Relaxed surfaces of La2Ni4ZnSi3 (P-4m2)

Miller indices refer to the conventional cell with roughly a = 4.1 Å, c = 9.7 Å. A slab's termination, or an adsorbate's site, needn't be the most stable one. Unless it was free, the lattice is the bulk crystal's, which may come from another functional.

A (112) slab (10 La, 20 Ni, 15 Si and 5 Zn atoms), relaxed in r2SCAN:
50
Lattice="5.8275 0 0 0 11.2223 0 0 0 26.8892" pbc="T T F"
Si 4.381 0.244 8.097
La 1.48 1.174 8.299
Zn 2.708 4.132 8.278
Ni 4.459 5.759 8.312
La 1.403 7.158 8.417
Si 0.132 4.069 8.522
Ni 3.101 9.701 8.778
Ni 5.631 9.702 8.796
Ni 4.327 2.394 8.869
Si 4.342 7.866 9.219
Si 1.461 9.95 10.347
Ni 1.537 4.45 10.369
Si 2.895 2.54 10.821
Zn 0.022 2.578 10.75
La 4.359 5.338 10.952
Ni 0.012 8.17 11.016
Ni 2.884 8.175 11.043
La 4.378 11.006 11.1
Ni 1.452 0.783 11.492
Si 1.456 6.451 11.596
Ni 4.399 2.777 12.73
Si 4.374 8.445 12.853
Si 0.092 1.072 13.445
Zn 2.82 1.072 13.445
La 1.447 3.874 13.373
Ni 2.922 6.683 13.445
Ni 5.821 6.683 13.445
La 1.447 9.492 13.516
Si 4.374 4.921 14.036
Ni 4.399 10.59 14.159
Si 1.456 6.916 15.293
Ni 1.452 1.361 15.397
La 4.378 2.36 15.79
Ni 2.884 5.191 15.847
Ni 0.012 5.196 15.873
La 4.359 8.029 15.937
Zn 0.022 10.789 16.139
Si 2.895 10.827 16.068
Si 1.461 3.416 16.542
Ni 1.537 8.916 16.52
Si 4.342 5.5 17.67
Ni 4.327 10.972 18.02
Ni 3.101 3.665 18.111
Ni 5.631 3.665 18.093
Si 0.132 9.298 18.367
La 1.403 6.208 18.472
La 1.48 0.97 18.59
Ni 4.459 7.608 18.577
Zn 2.708 9.234 18.612
Si 4.381 1.9 18.792

A (103) slab (10 La, 20 Ni, 15 Si and 5 Zn atoms), relaxed in r2SCAN with the first 14 atoms held:
50
Lattice="4.1207 0 0 0 15.6461 0 0 0 27.0064" pbc="T T F"
Zn 2.06 1.312 11.609
Ni 0 9.135 11.609
Ni 2.06 7.507 12.872
Si 0 15.33 12.872
Si 2.06 5.17 13.221
Ni 0 12.941 13.154
La 0 2.79 13.514
La 2.06 10.596 13.492
Si 0 8.216 13.786
Ni 2.06 0.445 13.852
Ni 0 5.879 14.135
Zn 2.06 13.702 14.135
Ni 2.06 4.251 15.398
Si 0 12.074 15.398
Zn 2.06 4.903 7.795
Si 0 6.312 7.968
Ni 2.06 13.989 8.268
La 2.06 1.728 8.457
La 0 9.333 8.463
Si 2.06 11.748 8.496
Ni 0 4.068 8.579
Ni 2.06 7.162 8.652
Si 0 14.849 8.761
Ni 0 12.536 9
Si 0 2.858 10.459
Ni 2.06 10.622 10.513
Ni 0 0.55 10.64
Si 2.06 8.351 10.67
La 0 5.97 11.027
La 2.06 13.876 11.016
Ni 2.06 3.716 11.25
Si 0 11.465 11.211
Ni 0 9.683 15.675
Si 2.06 1.915 15.759
La 2.06 7.34 16.01
La 0 15.163 16.01
Si 0 4.984 16.325
Ni 2.06 12.814 16.419
Ni 0 2.731 16.541
Zn 2.06 10.464 16.626
Ni 2.06 0.949 17.961
Si 0 8.848 18.013
Ni 0 6.491 18.108
Si 2.06 14.306 18.263
La 2.06 4.048 18.516
La 0 11.933 18.523
Si 0 1.711 18.569
Ni 2.06 9.504 18.739
Ni 0 15.143 18.816
Zn 2.06 7.192 19.182

A (100) slab (6 La, 12 Ni, 9 Si and 3 Zn atoms), relaxed in r2SCAN with the first 10 atoms held:
30
Lattice="4.1207 0 0 0 9.5907 0 0 0 25.9416" pbc="T T F"
Ni 0 0 11.941
La 2.06 2.384 11.941
Si 0 4.795 11.941
Ni 2.06 6.037 11.941
Si 2.06 8.434 11.941
Ni 2.06 0 14.001
Si 0 1.157 14.001
Ni 0 3.554 14.001
Zn 2.06 4.795 14.001
La 0 7.207 14.001
La 2.06 2.295 7.751
Ni 2.06 6.044 7.755
Si 2.06 8.479 7.844
Si 0 4.783 7.893
Ni 0 9.465 8.153
Zn 2.06 4.783 9.793
Ni 2.06 0.04 9.894
Si 0 1.223 9.942
Ni 0 3.525 9.866
La 0 7.199 9.866
Si 0 4.829 16.039
Si 2.06 8.38 15.981
Ni 0 9.557 16.034
La 2.06 2.415 16.101
Ni 2.06 6.042 16.194
Ni 2.06 0.114 17.786
Ni 0 3.433 17.955
La 0 7.332 18.049
Si 0 1.075 18.101
Zn 2.06 4.717 18.259

A (102) slab (8 La, 16 Ni, 12 Si and 4 Zn atoms), relaxed in r2SCAN with the first 13 atoms held:
40
Lattice="4.1207 0 0 0 12.6452 0 0 0 28.1412" pbc="T T F"
Ni 2.06 5.931 12.508
La 2.06 9.082 12.499
Zn 2.06 12.254 12.508
Si 2.06 3.711 13.317
Si 0 6.809 13.262
La 0 1.438 14.08
Ni 0 4.588 14.071
Si 0 10.911 14.071
Ni 0 8.627 14.824
Ni 2.06 11.852 14.88
Ni 2.06 3.246 15.633
La 2.06 6.397 15.624
Zn 2.06 9.568 15.633
Si 0 3.913 7.935
Zn 2.06 2.496 8.108
La 0 6.985 8.062
Ni 2.06 4.922 8.385
Ni 0 1.8 8.999
La 2.06 12.04 9.355
Ni 2.06 8.568 9.683
Si 0 9.551 10.1
Si 2.06 6.342 10.238
Ni 0 7.289 10.938
La 0 4.069 11.008
Si 0 0.905 11.062
Ni 0 11.289 11.639
Ni 2.06 1.894 11.671
Si 2.06 1.039 16.445
Si 0 4.133 16.401
Ni 0 1.964 17.118
La 0 11.394 17.167
Si 0 8.267 17.272
Ni 0 5.968 17.849
Ni 2.06 9.241 18.002
La 2.06 3.727 18.735
Zn 2.06 6.975 18.676
Ni 2.06 0.601 18.772
Si 0 1.417 19.323
Si 2.06 11.031 19.452
Ni 0 11.923 19.874
